Relaxed structures from a DFT study of these cases:
- HfCl4 adsorbed on a full inhibitor layer of ethanol (bound by EtOH → C2H5O* + ½ H2; 5.4 per nm²) on bare Co(0001)
- the reaction HfCl4 → HfCl3* + Cl* at a full inhibitor layer of ethanol (bound by EtOH → C2H5O* + ½ H2; 5.4 per nm²) on bare Co(0001)
- the reaction [C2H5O]* + HfCl4 → Cl* + [C2H5O]HfCl3 at a full inhibitor layer of ethanol (bound by EtOH → C2H5O* + ½ H2; 5.4 per nm²) on bare Co(0001)
- HfCl4 adsorbed on a full inhibitor layer of ethanol (bound by EtOH → C2H5O* + ½ H2; 5.4 per nm²), less one molecule per cell, on bare Co(0001)
- the reaction [C2H5O]* + HfCl4 → Cl* + [C2H5O]HfCl3 at a full inhibitor layer of ethanol (bound by EtOH → C2H5O* + ½ H2; 5.4 per nm²), less one molecule per cell, on bare Co(0001)
- the reaction HfCl4 → HfCl3* + Cl* at a full inhibitor layer of ethanol (bound by EtOH → C2H5O* + ½ H2; 5.4 per nm²), less one molecule per cell, on bare Co(0001)

They can include metastable forms and reference structures, such as a clean host or a free molecule. Learned potentials proposed many of the starting structures, and made any amorphous part.

A slab (C16Cl4Co112H40HfO8, net moment 202.6 μB), relaxed in r2SCAN+rVV10 with the first 56 atoms held:
181
Lattice="13.0347 0 0 -6.5174 11.2884 0 0 0 27.5" pbc="T T F"
Co 3.724 0.537 6
Co 10.242 0.537 6
Co -0.466 1.344 6
Co 6.052 1.344 6
Co 1.862 2.15 6
Co 8.38 2.15 6
Co 4.19 2.957 6
Co 10.707 2.957 6
Co 0 3.763 6
Co 6.517 3.763 6
Co 2.328 4.569 6
Co 8.845 4.569 6
Co -1.862 5.375 6
Co 4.655 5.375 6
Co 0.465 6.182 6
Co 6.983 6.182 6
Co -3.724 6.988 6
Co 2.793 6.988 6
Co -1.397 7.794 6
Co 5.121 7.794 6
Co 0.931 8.601 6
Co 7.448 8.601 6
Co -3.259 9.407 6
Co 3.259 9.407 6
Co -0.931 10.213 6
Co 5.586 10.213 6
Co -5.121 11.02 6
Co 1.397 11.02 6
Co 5.121 0.269 8.001
Co 11.638 0.269 8.001
Co 0.931 1.075 8.001
Co 7.448 1.075 8.001
Co 3.259 1.881 8.001
Co 9.776 1.881 8.001
Co -0.931 2.688 8.001
Co 5.586 2.688 8.001
Co 1.397 3.494 8.001
Co 7.914 3.494 8.001
Co 3.724 4.3 8.001
Co 10.242 4.3 8.001
Co -0.465 5.107 8.001
Co 6.052 5.107 8.001
Co 1.862 5.913 8.001
Co 8.38 5.913 8.001
Co -2.328 6.719 8.001
Co 4.19 6.719 8.001
Co 0 7.526 8.001
Co 6.517 7.526 8.001
Co -4.19 8.332 8.001
Co 2.328 8.332 8.001
Co -1.862 9.138 8.001
Co 4.655 9.138 8.001
Co 0.466 9.945 8.001
Co 6.983 9.945 8.001
Co -3.724 10.751 8.001
Co 2.793 10.751 8.001
Co 10.251 0.549 10.046
Co 3.709 0.562 10.03
Co -0.449 1.342 10.042
Co 6.072 1.353 10.043
Co 10.718 2.961 10.05
Co 0.025 3.788 10.043
Co 4.663 5.387 10.038
Co 0.449 6.206 10.028
Co 6.992 6.192 10.046
Co -3.708 6.986 10.042
Co 2.813 6.996 10.039
Co 7.461 8.606 10.049
Co -3.233 9.433 10.044
Co 1.404 11.033 10.039
Co 8.397 2.147 10.112
Co 1.862 2.16 10.102
Co 4.209 2.961 10.069
Co 6.54 3.788 10.076
Co 2.344 4.565 10.067
Co 8.851 4.568 10.054
Co -1.853 5.38 10.059
Co -1.397 7.804 10.101
Co 5.139 7.793 10.108
Co 0.95 8.606 10.067
Co 3.282 9.435 10.071
Co -0.914 10.21 10.068
Co 5.594 10.214 10.053
Co -5.11 11.025 10.06
Co 5.07 0.284 11.905
Co -0.87 2.7 11.917
Co 1.811 5.93 11.901
Co -4.129 8.344 11.917
Co 11.643 0.252 11.98
Co 0.888 1.105 12.028
Co 3.298 1.915 12.038
Co 9.832 1.939 12.049
Co 5.634 2.707 11.997
Co 10.216 4.266 12.015
Co -0.419 5.112 12.038
Co 5.978 5.118 12.019
Co 8.384 5.896 11.981
Co -2.37 6.749 12.027
Co 4.137 6.705 12.047
Co 0.039 7.56 12.034
Co 6.572 7.585 12.044
Co 2.38 8.352 11.985
Co 6.96 9.912 12.014
Co -3.676 10.756 12.041
Co 2.72 10.762 12.019
Co 7.395 1.061 12.055
Co 1.402 3.509 12.1
Co 7.945 3.471 12.057
Co 3.737 4.317 12.062
Co 4.689 9.118 12.051
Co -1.855 9.152 12.103
Co 0.48 9.96 12.064
O 10.269 0.503 13.392
O -1.87 5.375 13.38
O 7.008 6.154 13.388
O -5.127 11.021 13.384
O 6.943 2.441 13.465
O 2.814 3.211 13.475
O 3.691 8.083 13.461
O -0.44 8.852 13.477
H 1.713 6.652 14.421
H 4.994 1.027 14.616
C 10.65 0.305 14.748
C 7.368 5.959 14.75
C 6.557 2.481 14.833
H 7.811 4.96 14.841
C -1.887 5.339 14.802
C 3.244 8.11 14.807
H 4.569 10.59 14.833
C -5.161 10.981 14.806
C 2.826 3.143 14.898
H -1.408 3.253 14.91
C -0.432 8.77 14.899
H -4.667 8.899 14.921
H 2.575 8.969 14.935
H 6.635 9.232 14.929
H 11.436 1.031 14.988
H 5.883 3.333 14.974
H 9.897 3.602 14.957
H 8.144 6.691 15.005
H 6.556 0.349 15.076
H 0.575 0.38 15.149
H 0.747 2.662 15.077
H 3.206 5.972 15.093
C 2.527 6.823 15.137
H -2.517 8.32 15.07
H 2.319 0.06 15.181
C 5.882 1.192 15.236
H 3.182 2.151 15.193
H 1.092 4.39 15.173
H -0.917 5.701 15.162
H -2.658 6.033 15.154
H -0.095 7.768 15.185
H -2.143 10.041 15.189
C -2.158 3.941 15.305
H 3.551 3.876 15.273
H 5.371 5.441 15.34
H 0.303 9.488 15.283
C -5.432 9.58 15.3
H 7.451 2.66 15.443
H 2.156 11.069 15.405
C 1.451 3.401 15.466
H 4.106 8.259 15.469
C -1.802 9.043 15.47
H 9.091 1.483 15.638
H 5.799 7.13 15.641
C 9.477 0.465 15.683
C 6.174 6.107 15.662
H 2.073 6.872 16.133
H 5.583 1.218 16.288
H -2.13 3.911 16.398
H -5.429 9.547 16.394
H 1.467 3.336 16.558
H -1.787 8.961 16.56
H 9.779 0.25 16.711
H 6.446 5.856 16.69
Cl -0.069 6.158 17.994
Cl 3.603 5.124 18.241
Cl 2.635 8.828 18.29
Hf 2.011 6.678 18.855
Cl 1.832 6.599 21.146

A slab (C16Cl4Co112H40HfO8, net moment 202.6 μB), relaxed in r2SCAN+rVV10 with the first 56 atoms held:
181
Lattice="13.0347 0 0 -6.5174 11.2884 0 0 0 27.5" pbc="T T F"
Co 3.724 0.537 6
Co 10.242 0.537 6
Co -0.466 1.344 6
Co 6.052 1.344 6
Co 1.862 2.15 6
Co 8.38 2.15 6
Co 4.19 2.957 6
Co 10.707 2.957 6
Co 0 3.763 6
Co 6.517 3.763 6
Co 2.328 4.569 6
Co 8.845 4.569 6
Co -1.862 5.375 6
Co 4.655 5.375 6
Co 0.465 6.182 6
Co 6.983 6.182 6
Co -3.724 6.988 6
Co 2.793 6.988 6
Co -1.397 7.794 6
Co 5.121 7.794 6
Co 0.931 8.601 6
Co 7.448 8.601 6
Co -3.259 9.407 6
Co 3.259 9.407 6
Co -0.931 10.213 6
Co 5.586 10.213 6
Co -5.121 11.02 6
Co 1.397 11.02 6
Co 5.121 0.269 8.001
Co 11.638 0.269 8.001
Co 0.931 1.075 8.001
Co 7.448 1.075 8.001
Co 3.259 1.881 8.001
Co 9.776 1.881 8.001
Co -0.931 2.688 8.001
Co 5.586 2.688 8.001
Co 1.397 3.494 8.001
Co 7.914 3.494 8.001
Co 3.724 4.3 8.001
Co 10.242 4.3 8.001
Co -0.465 5.107 8.001
Co 6.052 5.107 8.001
Co 1.862 5.913 8.001
Co 8.38 5.913 8.001
Co -2.328 6.719 8.001
Co 4.19 6.719 8.001
Co 0 7.526 8.001
Co 6.517 7.526 8.001
Co -4.19 8.332 8.001
Co 2.328 8.332 8.001
Co -1.862 9.138 8.001
Co 4.655 9.138 8.001
Co 0.466 9.945 8.001
Co 6.983 9.945 8.001
Co -3.724 10.751 8.001
Co 2.793 10.751 8.001
Co 10.251 0.549 10.045
Co 3.708 0.563 10.027
Co -0.45 1.342 10.038
Co 6.073 1.351 10.043
Co 0.026 3.788 10.042
Co 4.663 5.386 10.038
Co 0.449 6.206 10.027
Co 6.992 6.192 10.046
Co -3.71 6.985 10.039
Co 2.814 6.995 10.039
Co 7.46 8.605 10.049
Co -3.233 9.432 10.043
Co 1.404 11.032 10.038
Co 8.396 2.145 10.114
Co 1.863 2.16 10.102
Co 4.21 2.961 10.069
Co 10.718 2.961 10.051
Co 6.541 3.788 10.075
Co 2.344 4.565 10.065
Co 8.851 4.567 10.056
Co -1.853 5.378 10.058
Co -1.397 7.805 10.102
Co 5.138 7.79 10.112
Co 0.951 8.604 10.067
Co 3.283 9.434 10.072
Co -0.916 10.209 10.065
Co 5.592 10.211 10.054
Co -5.112 11.024 10.057
Co 5.071 0.284 11.901
Co -0.869 2.702 11.916
Co 1.814 5.929 11.899
Co -4.127 8.346 11.916
Co 11.647 0.251 11.976
Co 0.888 1.109 12.022
Co 3.302 1.916 12.04
Co 9.831 1.941 12.049
Co 5.637 2.703 11.993
Co 10.219 4.268 12.022
Co -0.417 5.113 12.039
Co 5.978 5.119 12.019
Co 8.384 5.898 11.981
Co -2.37 6.752 12.02
Co 0.042 7.559 12.036
Co 6.571 7.587 12.046
Co 2.38 8.351 11.985
Co 6.962 9.912 12.017
Co -3.677 10.758 12.037
Co 2.72 10.761 12.018
Co 7.392 1.063 12.064
Co 1.404 3.511 12.102
Co 7.946 3.472 12.057
Co 3.738 4.314 12.06
Co 4.135 6.71 12.055
Co 4.687 9.116 12.057
Co -1.856 9.156 12.108
Co 0.477 9.958 12.056
O 10.278 0.504 13.379
O -1.866 5.392 13.379
O 7.007 6.157 13.387
O -5.127 11.034 13.377
O 6.945 2.458 13.471
O 2.816 3.211 13.474
O 3.68 8.085 13.472
O -0.434 8.855 13.471
H 1.71 6.628 14.458
H 5.024 1.054 14.64
C 10.64 0.373 14.748
C 6.527 2.57 14.827
C -1.899 5.407 14.801
C 7.382 6.023 14.752
C 3.213 8.115 14.814
H -4.484 8.935 14.785
C -5.113 10.976 14.799
C 2.831 3.167 14.899
H 5.833 3.416 14.897
H 7.831 5.031 14.883
C -0.359 8.888 14.894
H 2.526 8.963 14.921
H 4.562 10.665 14.891
H 11.419 1.114 14.965
H -1.373 3.338 14.991
H 9.924 3.649 14.992
H 8.157 6.768 14.965
H 6.809 9.151 14.987
H 2.347 0.128 15.147
H 0.768 2.627 15.11
H 1.061 4.367 15.131
H 3.235 5.988 15.081
H -2.693 6.093 15.117
H -2.137 10.07 15.123
H 0.581 0.303 15.179
H 6.574 0.466 15.247
H 3.211 2.19 15.209
H -0.943 5.809 15.16
C 2.53 6.815 15.164
H 0.051 7.935 15.242
H 0.35 9.674 15.178
C 5.868 1.296 15.294
H 3.536 3.925 15.26
C -2.146 4.022 15.347
H -2.397 8.329 15.256
C -5.247 9.548 15.269
H 9 1.556 15.445
H 7.402 2.806 15.447
H 5.418 5.486 15.45
H 2.169 11.105 15.449
C 1.451 3.403 15.464
H 4.071 8.3 15.478
C -1.713 9.14 15.508
C 9.443 0.58 15.642
H 5.786 7.211 15.555
C 6.203 6.211 15.673
H 2.121 6.834 16.177
H 5.507 1.397 16.321
H -2.142 4.028 16.441
H -5.128 9.478 16.354
H 1.474 3.385 16.557
H -1.632 9.209 16.597
H 9.733 0.53 16.694
H 6.51 6.083 16.714
Cl 5.259 9.816 17.878
Cl 1.53 9.207 18.007
Cl 3.939 6.343 18.575
Hf 3.577 8.598 18.879
Cl 3.582 9.051 21.135

A slab (C16Co112H40O8, net moment 202.6 μB), relaxed in r2SCAN+rVV10 with the first 56 atoms held:
176
Lattice="13.0347 0 0 -6.5174 11.2884 0 0 0 25" pbc="T T F"
Co 3.724 0.537 6
Co 10.242 0.537 6
Co -0.466 1.344 6
Co 6.052 1.344 6
Co 1.862 2.15 6
Co 8.38 2.15 6
Co 4.19 2.957 6
Co 10.707 2.957 6
Co 0 3.763 6
Co 6.517 3.763 6
Co 2.328 4.569 6
Co 8.845 4.569 6
Co -1.862 5.375 6
Co 4.655 5.375 6
Co 0.465 6.182 6
Co 6.983 6.182 6
Co -3.724 6.988 6
Co 2.793 6.988 6
Co -1.397 7.794 6
Co 5.121 7.794 6
Co 0.931 8.601 6
Co 7.448 8.601 6
Co -3.259 9.407 6
Co 3.259 9.407 6
Co -0.931 10.213 6
Co 5.586 10.213 6
Co -5.121 11.02 6
Co 1.397 11.02 6
Co 5.121 0.269 8.001
Co 11.638 0.269 8.001
Co 0.931 1.075 8.001
Co 7.448 1.075 8.001
Co 3.259 1.881 8.001
Co 9.776 1.881 8.001
Co -0.931 2.688 8.001
Co 5.586 2.688 8.001
Co 1.397 3.494 8.001
Co 7.914 3.494 8.001
Co 3.724 4.3 8.001
Co 10.242 4.3 8.001
Co -0.465 5.107 8.001
Co 6.052 5.107 8.001
Co 1.862 5.913 8.001
Co 8.38 5.913 8.001
Co -2.328 6.719 8.001
Co 4.19 6.719 8.001
Co 0 7.526 8.001
Co 6.517 7.526 8.001
Co -4.19 8.332 8.001
Co 2.328 8.332 8.001
Co -1.862 9.138 8.001
Co 4.655 9.138 8.001
Co 0.466 9.945 8.001
Co 6.983 9.945 8.001
Co -3.724 10.751 8.001
Co 2.793 10.751 8.001
Co 10.252 0.549 10.045
Co 3.71 0.563 10.029
Co -0.448 1.343 10.04
Co 6.074 1.353 10.043
Co 10.719 2.963 10.05
Co 0.027 3.789 10.042
Co 4.664 5.389 10.039
Co 0.451 6.207 10.029
Co 6.993 6.194 10.045
Co -3.707 6.987 10.04
Co 2.815 6.997 10.043
Co 7.461 8.607 10.05
Co -3.232 9.434 10.042
Co 1.405 11.033 10.039
Co 8.398 2.148 10.113
Co 1.864 2.161 10.102
Co 4.211 2.962 10.068
Co 6.541 3.79 10.074
Co 2.346 4.566 10.066
Co 8.853 4.569 10.055
Co -1.851 5.38 10.059
Co -1.394 7.805 10.102
Co 5.139 7.792 10.113
Co 0.952 8.606 10.068
Co 3.282 9.434 10.074
Co -0.913 10.21 10.066
Co 5.594 10.213 10.054
Co -5.109 11.024 10.059
Co 5.072 0.285 11.904
Co -0.869 2.702 11.917
Co 1.813 5.93 11.904
Co -4.128 8.347 11.917
Co 11.644 0.253 11.978
Co 0.889 1.107 12.023
Co 3.302 1.915 12.039
Co 9.832 1.942 12.047
Co 5.637 2.706 11.993
Co 10.219 4.269 12.018
Co -0.417 5.114 12.041
Co 5.978 5.119 12.019
Co 8.385 5.897 11.978
Co -2.369 6.752 12.023
Co 0.044 7.559 12.039
Co 6.573 7.587 12.047
Co 2.378 8.35 11.993
Co 6.961 9.914 12.018
Co -3.675 10.758 12.041
Co 2.719 10.764 12.018
Co 7.394 1.062 12.06
Co 1.403 3.511 12.1
Co 7.946 3.474 12.056
Co 3.738 4.317 12.061
Co 4.136 6.707 12.06
Co 4.688 9.118 12.056
Co -1.856 9.155 12.1
Co 0.479 9.961 12.061
O 10.272 0.511 13.387
O -1.867 5.388 13.383
O 7.013 6.156 13.388
O -5.125 11.033 13.383
O 6.949 2.454 13.468
O 2.816 3.213 13.473
O 3.69 8.099 13.468
O -0.443 8.858 13.473
H 4.997 1.067 14.624
H 1.74 6.712 14.625
C 10.647 0.362 14.749
C 7.39 6.006 14.749
C 6.542 2.54 14.827
C -1.897 5.383 14.804
C 3.285 8.184 14.827
C -5.157 11.028 14.804
C 2.831 3.191 14.897
H 5.861 3.394 14.925
H 7.84 5.012 14.868
C -0.428 8.835 14.896
H 2.605 9.038 14.926
H 4.58 10.657 14.869
H 11.422 1.106 14.972
H -1.415 3.302 14.966
H 9.889 3.647 14.969
H 8.166 6.749 14.971
H -4.675 8.947 14.968
H 6.629 9.291 14.968
H 0.584 0.44 15.132
H 0.752 2.722 15.114
H 1.102 4.451 15.112
H -2.674 6.083 15.133
H -2.507 8.365 15.114
H -2.157 10.094 15.113
H 2.326 0.11 15.169
H 6.548 0.421 15.162
H 3.181 2.206 15.222
H 3.56 3.932 15.245
H -0.931 5.754 15.168
H 3.29 6.064 15.162
H -0.077 7.851 15.222
H 0.3 9.577 15.245
C 5.864 1.264 15.264
C -2.175 3.996 15.331
C 2.607 6.908 15.264
C -5.435 9.641 15.332
H 7.424 2.745 15.447
H 5.423 5.466 15.419
H 4.168 8.388 15.446
H 2.163 11.109 15.418
C 1.459 3.479 15.459
C -1.8 9.122 15.459
H 9.052 1.541 15.566
H 5.798 7.185 15.571
C 9.464 0.538 15.669
C 6.208 6.181 15.67
H 5.532 1.333 16.304
H 2.276 6.977 16.305
H -2.171 3.987 16.425
H -5.433 9.633 16.425
H 1.482 3.474 16.552
H -1.777 9.116 16.552
H 9.762 0.385 16.709
H 6.508 6.025 16.71

A slab (C16Cl4Co112H40HfO8, net moment 202.9 μB), relaxed in r2SCAN+rVV10 with the first 56 atoms held:
181
Lattice="13.0347 0 0 -6.5174 11.2884 0 0 0 27.5" pbc="T T F"
Co 3.724 0.537 6
Co 10.242 0.537 6
Co -0.466 1.344 6
Co 6.052 1.344 6
Co 1.862 2.15 6
Co 8.38 2.15 6
Co 4.19 2.957 6
Co 10.707 2.957 6
Co 0 3.763 6
Co 6.517 3.763 6
Co 2.328 4.569 6
Co 8.845 4.569 6
Co -1.862 5.375 6
Co 4.655 5.375 6
Co 0.465 6.182 6
Co 6.983 6.182 6
Co -3.724 6.988 6
Co 2.793 6.988 6
Co -1.397 7.794 6
Co 5.121 7.794 6
Co 0.931 8.601 6
Co 7.448 8.601 6
Co -3.259 9.407 6
Co 3.259 9.407 6
Co -0.931 10.213 6
Co 5.586 10.213 6
Co -5.121 11.02 6
Co 1.397 11.02 6
Co 5.121 0.269 8.001
Co 11.638 0.269 8.001
Co 0.931 1.075 8.001
Co 7.448 1.075 8.001
Co 3.259 1.881 8.001
Co 9.776 1.881 8.001
Co -0.931 2.688 8.001
Co 5.586 2.688 8.001
Co 1.397 3.494 8.001
Co 7.914 3.494 8.001
Co 3.724 4.3 8.001
Co 10.242 4.3 8.001
Co -0.465 5.107 8.001
Co 6.052 5.107 8.001
Co 1.862 5.913 8.001
Co 8.38 5.913 8.001
Co -2.328 6.719 8.001
Co 4.19 6.719 8.001
Co 0 7.526 8.001
Co 6.517 7.526 8.001
Co -4.19 8.332 8.001
Co 2.328 8.332 8.001
Co -1.862 9.138 8.001
Co 4.655 9.138 8.001
Co 0.466 9.945 8.001
Co 6.983 9.945 8.001
Co -3.724 10.751 8.001
Co 2.793 10.751 8.001
Co 10.257 0.535 10.035
Co 3.774 0.591 9.987
Co 0.023 3.778 10.029
Co 2.345 4.568 10.04
Co 0.448 6.198 10.041
Co 6.991 6.196 10.049
Co -3.241 9.405 9.991
Co -0.932 10.242 10.034
Co -5.157 11.038 10.011
Co 1.416 11.048 10.024
Co -0.45 1.344 10.072
Co 6.069 1.356 10.101
Co 1.87 2.132 10.122
Co 8.399 2.154 10.102
Co 4.218 2.971 10.078
Co 10.721 2.967 10.057
Co 6.54 3.79 10.088
Co 8.855 4.573 10.055
Co -1.86 5.38 10.069
Co 4.663 5.399 10.05
Co -3.706 6.979 10.075
Co 2.806 7.022 10.081
Co -1.374 7.792 10.081
Co 5.152 7.787 10.114
Co 0.953 8.601 10.074
Co 7.469 8.605 10.067
Co 3.257 9.409 10.106
Co 5.579 10.209 10.051
Co -3.718 10.814 11.786
Co -0.861 2.695 11.929
Co 1.845 5.895 11.885
Co -4.11 8.384 11.94
Co -1.856 9.166 11.949
Co 0.449 10.007 11.911
Co 5.041 0.279 12.049
Co 11.68 0.257 12.012
Co 9.842 1.907 11.999
Co 5.64 2.746 12.043
Co 1.405 3.514 12.024
Co 3.751 4.321 12.046
Co 10.221 4.264 12.044
Co -0.428 5.097 12.01
Co 5.996 5.129 12.043
Co 8.377 5.881 11.977
Co 0.036 7.541 12.049
Co 4.65 9.115 12.01
Co 6.993 9.941 11.998
Co 2.721 10.757 12.012
Co 0.946 1.049 12.117
Co 7.409 1.088 12.052
Co 3.286 1.92 12.072
Co 7.96 3.468 12.056
Co 4.136 6.712 12.07
Co -2.33 6.763 12.091
Co 6.59 7.599 12.091
Co 2.303 8.328 12.247
O 10.282 0.299 13.445
O 2.766 3.33 13.439
O -1.82 5.329 13.429
O 7.012 6.177 13.44
O 7.006 2.452 13.49
O 3.871 8.096 13.488
O 0.914 7.974 13.728
Cl -2.799 8.421 14.032
H -0.169 9.716 14.07
Cl 6.892 9.373 14.287
Hf -4.043 10.737 14.277
O 1.242 0.973 14.372
H 8.986 1.562 14.377
Cl 4.734 0.447 14.473
H 1.4 5.313 14.533
C 9.939 1.086 14.591
H -0.393 2.141 14.567
C 0.606 9.093 14.553
H 1.499 9.725 14.636
H 10.68 1.876 14.69
C 7.691 6.01 14.7
H 8.623 6.577 14.652
H 12.374 0.425 14.843
C 2.649 3.599 14.839
H 0.518 3.824 14.842
H 7.952 4.953 14.772
C -1.733 5.525 14.848
C 7.054 2.537 14.923
H 5.733 4.216 14.864
C 3.925 8.19 14.917
C 0.025 1.25 15.049
H 3.531 4.156 15.148
C 1.403 4.392 15.121
H -0.712 5.838 15.079
H -2.39 6.349 15.12
H 8.005 3.004 15.199
H 3.846 6.078 15.163
H 4.966 8.326 15.203
H 3.378 9.087 15.206
H 7.052 1.519 15.327
H 9.904 3.975 15.335
H 2.644 2.642 15.366
H 2.29 6.89 15.376
H 5.001 2.733 15.488
C 5.905 3.331 15.48
H -1.44 3.486 15.509
C -2.137 4.309 15.638
C 3.354 6.964 15.569
C 9.836 0.306 15.883
H 5.879 6.096 15.888
C 6.907 6.449 15.919
H -0.766 8.066 15.863
C 0.119 8.697 15.931
H 2.47 10.909 15.878
H 6.913 7.53 16.038
H 4.228 11.029 16.09
H 1.342 4.657 16.18
C 0.189 1.445 16.539
H 6.123 3.65 16.502
H 0.893 8.165 16.487
H -0.16 9.593 16.492
H 3.528 6.994 16.649
H 9.682 1.014 16.702
H -2.165 4.564 16.701
Cl -3.83 10.232 16.657
H 0.889 2.249 16.766
H 7.383 6.016 16.804
H 0.55 0.532 17.012
H -0.778 1.704 16.976

A slab (C16Cl4Co112H40HfO8, net moment 203.2 μB), relaxed in r2SCAN+rVV10 with the first 56 atoms held:
181
Lattice="13.0347 0 0 -6.5174 11.2884 0 0 0 27.5" pbc="T T F"
Co 3.724 0.537 6
Co 10.242 0.537 6
Co -0.466 1.344 6
Co 6.052 1.344 6
Co 1.862 2.15 6
Co 8.38 2.15 6
Co 4.19 2.957 6
Co 10.707 2.957 6
Co 0 3.763 6
Co 6.517 3.763 6
Co 2.328 4.569 6
Co 8.845 4.569 6
Co -1.862 5.375 6
Co 4.655 5.375 6
Co 0.465 6.182 6
Co 6.983 6.182 6
Co -3.724 6.988 6
Co 2.793 6.988 6
Co -1.397 7.794 6
Co 5.121 7.794 6
Co 0.931 8.601 6
Co 7.448 8.601 6
Co -3.259 9.407 6
Co 3.259 9.407 6
Co -0.931 10.213 6
Co 5.586 10.213 6
Co -5.121 11.02 6
Co 1.397 11.02 6
Co 5.121 0.269 8.001
Co 11.638 0.269 8.001
Co 0.931 1.075 8.001
Co 7.448 1.075 8.001
Co 3.259 1.881 8.001
Co 9.776 1.881 8.001
Co -0.931 2.688 8.001
Co 5.586 2.688 8.001
Co 1.397 3.494 8.001
Co 7.914 3.494 8.001
Co 3.724 4.3 8.001
Co 10.242 4.3 8.001
Co -0.465 5.107 8.001
Co 6.052 5.107 8.001
Co 1.862 5.913 8.001
Co 8.38 5.913 8.001
Co -2.328 6.719 8.001
Co 4.19 6.719 8.001
Co 0 7.526 8.001
Co 6.517 7.526 8.001
Co -4.19 8.332 8.001
Co 2.328 8.332 8.001
Co -1.862 9.138 8.001
Co 4.655 9.138 8.001
Co 0.466 9.945 8.001
Co 6.983 9.945 8.001
Co -3.724 10.751 8.001
Co 2.793 10.751 8.001
Co 10.265 0.543 10.025
Co 3.768 0.601 9.977
Co 10.72 2.964 10.037
Co 0.022 3.788 10.025
Co 2.339 4.57 10.045
Co 8.852 4.574 10.047
Co -1.859 5.378 10.043
Co 4.664 5.388 10.047
Co 6.992 6.193 10.042
Co 2.817 7.002 10.025
Co -3.234 9.407 10.011
Co -0.941 10.238 10.029
Co -5.148 11.033 10.028
Co 1.405 11.042 10.049
Co -0.443 1.345 10.066
Co 6.08 1.362 10.11
Co 1.866 2.129 10.129
Co 8.393 2.135 10.096
Co 4.206 2.967 10.082
Co 6.536 3.786 10.066
Co 0.438 6.219 10.068
Co -3.698 6.985 10.074
Co -1.355 7.801 10.135
Co 5.154 7.792 10.096
Co 0.932 8.583 10.061
Co 7.476 8.602 10.064
Co 3.273 9.422 10.07
Co 5.586 10.212 10.051
Co -3.691 10.846 11.815
Co -0.875 2.698 11.908
Co 1.825 5.936 11.879
Co 0.465 9.926 11.932
Co 5.067 0.257 12.021
Co 11.672 0.251 12.009
Co 9.832 1.913 11.997
Co 5.618 2.75 12.021
Co 1.404 3.517 12.014
Co 7.979 3.469 12.013
Co 10.216 4.257 12.013
Co -0.426 5.093 12.012
Co 5.983 5.113 12.022
Co 8.371 5.898 11.969
Co 4.126 6.719 12.022
Co -4.117 8.385 11.963
Co 2.351 8.373 12.025
Co -1.871 9.138 12.006
Co 4.677 9.118 12.017
Co 6.99 9.916 12
Co 2.739 10.765 11.982
Co 0.909 1.041 12.13
Co 3.29 1.905 12.116
Co 3.722 4.317 12.051
Co -2.322 6.754 12.059
Co 6.573 7.573 12.058
Co 7.38 1.082 12.183
Co 0.103 7.553 12.493
O 10.19 0.497 13.387
O -1.874 5.319 13.396
O 6.935 6.169 13.438
O 3.757 8.093 13.425
O 6.993 2.626 13.474
O 2.71 3.335 13.47
Cl -0.1 10.999 13.894
Cl -2.83 8.549 14.191
Hf -4.132 10.761 14.188
O 1.056 0.948 14.262
O 0.281 7.447 14.267
H 8.856 1.489 14.567
H -0.62 2.025 14.622
H 0.323 3.659 14.647
H 8.304 5.17 14.591
C 7.722 6.095 14.64
H 8.419 6.932 14.618
Cl 6.957 9.335 14.56
H 12.229 0.283 14.747
C 9.796 0.955 14.686
H 1.125 5.217 14.66
H 4.521 5.966 14.729
H 5.195 3.996 14.77
C -1.945 5.458 14.823
C 3.791 7.964 14.849
H 4.784 2.282 14.906
C 6.867 2.692 14.901
C 2.447 3.511 14.872
H 2.764 6.118 14.886
C -0.144 1.115 14.997
H 10.535 1.674 15.029
H 9.782 3.765 15.039
H -2.654 6.253 15.046
C 1.139 4.218 15.101
H -0.966 5.794 15.157
C 3.717 6.515 15.222
H 4.709 8.433 15.208
H 7.111 1.713 15.322
H 2.45 2.527 15.338
C 5.462 3.058 15.258
H 7.593 3.417 15.28
H 3.263 4.086 15.301
H 2.942 8.508 15.26
H 1.021 9.035 15.333
H 2.343 10.44 15.349
C 0.273 8.242 15.426
H -1.582 3.444 15.519
C -2.371 4.192 15.519
H -0.693 8.751 15.518
C 3.12 11.127 15.681
H 4.051 10.577 15.822
C 6.937 6.155 15.93
H 6.363 7.077 15.999
Cl 3.658 0.12 16.116
H 6.269 5.307 16.058
H 0.949 4.322 16.174
H 5.336 3.157 16.34
H 3.803 6.377 16.304
C 0.083 1.172 16.49
H 9.331 0.254 16.646
H 10.418 4.418 16.561
H 1.496 6.922 16.646
C 0.541 7.445 16.692
H 0.762 1.978 16.768
H 7.656 6.148 16.755
H 0.502 0.232 16.854
H -0.243 6.711 16.882
H 12.163 1.336 16.998
H 0.566 8.131 17.543
